Relaxed structures: Fm-3m LaSe(100) on Fm-3m Cu(100)

5 cells of LaSe(100) on 16 of Cu(100), with [031] along [011]; the film is strained by +5.0% and +5.0% in the plane and −1.7% along its normal. The learned potential PET-MAD placed the film on the substrate, for up to three pairs of terminations. DFT then relaxed up to 6 Å on each side of the interface, with the rest of the substrate held and the rest of the film rigid, and the same atoms of each slab alone.

The interface (112 Cu, 20 La and 20 Se atoms), relaxed in r2SCAN+rVV10:
152
Lattice="10.0957 0 0 0 10.0957 0 0 0 35.84" pbc="T T F"
Cu 0 2.523 6.814
Cu 2.524 2.523 6.814
Cu 5.048 2.523 6.814
Cu 7.572 2.523 6.814
Cu 0 5.047 6.814
Cu 2.524 5.047 6.814
Cu 5.048 5.047 6.814
Cu 7.572 5.047 6.814
Cu 0 7.571 6.814
Cu 2.524 7.571 6.814
Cu 5.048 7.571 6.814
Cu 7.572 7.571 6.814
Cu 0 10.095 6.814
Cu 2.524 10.095 6.814
Cu 5.048 10.095 6.814
Cu 7.572 10.095 6.814
Cu 1.261 1.261 8.532
Cu 3.785 1.261 8.532
Cu 6.309 1.261 8.532
Cu 8.833 1.261 8.532
Cu 1.261 3.784 8.532
Cu 3.785 3.784 8.532
Cu 6.309 3.784 8.532
Cu 8.833 3.784 8.532
Cu 1.261 6.308 8.532
Cu 3.785 6.308 8.532
Cu 6.309 6.308 8.532
Cu 8.833 6.308 8.532
Cu 1.261 8.832 8.532
Cu 3.785 8.832 8.532
Cu 6.309 8.832 8.532
Cu 8.833 8.832 8.532
Cu 0.001 0.001 10.309
Cu 2.525 0.001 10.309
Cu 5.048 0.001 10.309
Cu 7.572 0.001 10.309
Cu 0.001 2.525 10.309
Cu 2.525 2.525 10.309
Cu 5.048 2.525 10.309
Cu 7.572 2.525 10.309
Cu 0.001 5.049 10.309
Cu 2.525 5.049 10.309
Cu 5.048 5.049 10.309
Cu 7.572 5.049 10.309
Cu 0.001 7.573 10.309
Cu 2.525 7.573 10.309
Cu 5.048 7.573 10.309
Cu 7.572 7.573 10.309
Cu 1.262 1.262 12.063
Cu 3.786 1.262 12.063
Cu 6.31 1.262 12.063
Cu 8.834 1.262 12.063
Cu 1.262 3.786 12.063
Cu 3.786 3.786 12.063
Cu 6.31 3.786 12.063
Cu 8.834 3.786 12.063
Cu 1.262 6.31 12.063
Cu 3.786 6.31 12.063
Cu 6.31 6.31 12.063
Cu 8.834 6.31 12.063
Cu 1.262 8.834 12.063
Cu 3.786 8.834 12.063
Cu 6.31 8.834 12.063
Cu 8.834 8.834 12.063
Cu 2.526 0.007 13.831
Cu 7.571 0.011 13.828
Cu 2.525 2.527 13.828
Cu 5.058 2.516 13.829
Cu 10.091 2.527 13.829
Cu 2.525 5.042 13.845
Cu 7.564 5.04 13.831
Cu 0.006 5.053 13.829
Cu 5.042 5.052 13.833
Cu 2.513 7.568 13.825
Cu 5.052 7.574 13.832
Cu 7.573 7.567 13.829
Cu 10.084 7.575 13.845
Cu 0.003 10.093 13.831
Cu 5.046 10.09 13.84
Cu 7.577 2.529 13.853
Cu 1.261 1.275 15.591
Cu 3.8 1.278 15.617
Cu 6.312 1.251 15.632
Cu 8.851 1.25 15.623
Cu 1.246 3.779 15.624
Cu 3.81 3.76 15.606
Cu 6.284 3.787 15.619
Cu 8.86 3.817 15.621
Cu 1.26 6.314 15.624
Cu 3.772 6.335 15.606
Cu 6.307 6.303 15.618
Cu 8.818 6.287 15.605
Cu 1.272 8.83 15.609
Cu 3.758 8.811 15.601
Cu 6.332 8.836 15.601
Cu 8.801 8.862 15.615
Cu 7.596 2.529 17.238
Cu 2.531 5.037 17.259
Cu 5.044 7.599 17.325
Cu 10.075 7.585 17.252
Cu 2.508 10.084 17.313
Cu 5.04 10.073 17.285
Cu 0 0.015 17.355
Cu 2.558 2.507 17.36
Cu 0.022 2.554 17.407
Cu 7.532 5.022 17.402
Cu 5.004 5.066 17.359
Cu 7.579 7.553 17.361
Cu 7.568 0.007 17.53
Cu 5.091 2.504 17.53
Cu 0.001 5.086 17.48
Cu 2.495 7.557 17.56
La 3.962 0.347 19.882
La 8.049 2.379 19.911
La 1.996 4.343 19.893
La 6.037 6.418 19.863
La 10.038 8.426 19.894
Se 0.934 1.365 20.131
Se 5.011 3.335 20.113
Se 9.075 5.365 20.107
Se 2.958 7.425 20.131
Se 7.065 9.47 20.114
Se 3.991 0.345 23
Se 8.031 2.369 23.011
Se 1.983 4.38 23.003
Se 6.019 6.408 22.989
Se 10.05 8.417 23.005
La 0.952 1.357 23.089
La 5.014 3.377 23.079
La 9.047 5.383 23.079
La 2.986 7.407 23.081
La 7.027 9.444 23.078
La 3.998 0.345 26.093
Se 0.964 1.355 26.06
La 8.036 2.364 26.093
Se 5.003 3.374 26.06
La 1.978 4.383 26.093
Se 9.041 5.393 26.06
La 6.017 6.402 26.093
Se 2.983 7.412 26.06
La 10.055 8.421 26.093
Se 7.022 9.431 26.06
La 0.967 1.35 28.909
La 5.005 3.369 28.909
La 9.043 5.388 28.909
La 2.986 7.407 28.909
La 7.024 9.427 28.909
Se 3.999 0.343 29.175
Se 8.037 2.362 29.175
Se 1.98 4.381 29.175
Se 6.018 6.4 29.175
Se 10.056 8.419 29.175

The strained slab of Fm-3m LaSe(100) alone (20 La and 20 Se atoms), relaxed in r2SCAN+rVV10:
40
Lattice="10.0957 0 0 0 10.0957 0 0 0 22.4" pbc="T T F"
Se 0.959 1.362 6.561
Se 4.998 3.381 6.561
Se 9.036 5.401 6.561
Se 2.979 7.42 6.561
Se 7.017 9.439 6.561
La 3.987 0.352 6.835
La 8.026 2.371 6.835
La 1.968 4.39 6.835
La 6.006 6.41 6.835
La 10.045 8.429 6.835
Se 3.986 0.354 9.714
La 0.958 1.363 9.671
Se 8.025 2.373 9.714
La 4.996 3.382 9.671
Se 1.967 4.392 9.714
La 9.034 5.401 9.671
Se 6.006 6.411 9.714
La 2.977 7.421 9.671
Se 10.044 8.43 9.714
La 7.015 9.44 9.671
La 3.988 0.353 12.705
Se 0.955 1.363 12.672
La 8.026 2.373 12.705
Se 4.993 3.383 12.672
La 1.969 4.392 12.705
Se 9.032 5.402 12.672
La 6.007 6.411 12.705
Se 2.974 7.421 12.672
La 10.046 8.43 12.705
Se 7.012 9.44 12.672
La 0.957 1.359 15.521
La 4.996 3.378 15.521
La 9.034 5.397 15.521
La 2.976 7.416 15.521
La 7.015 9.435 15.521
Se 3.99 0.351 15.787
Se 8.028 2.371 15.787
Se 1.97 4.39 15.787
Se 6.009 6.409 15.787
Se 10.047 8.428 15.787
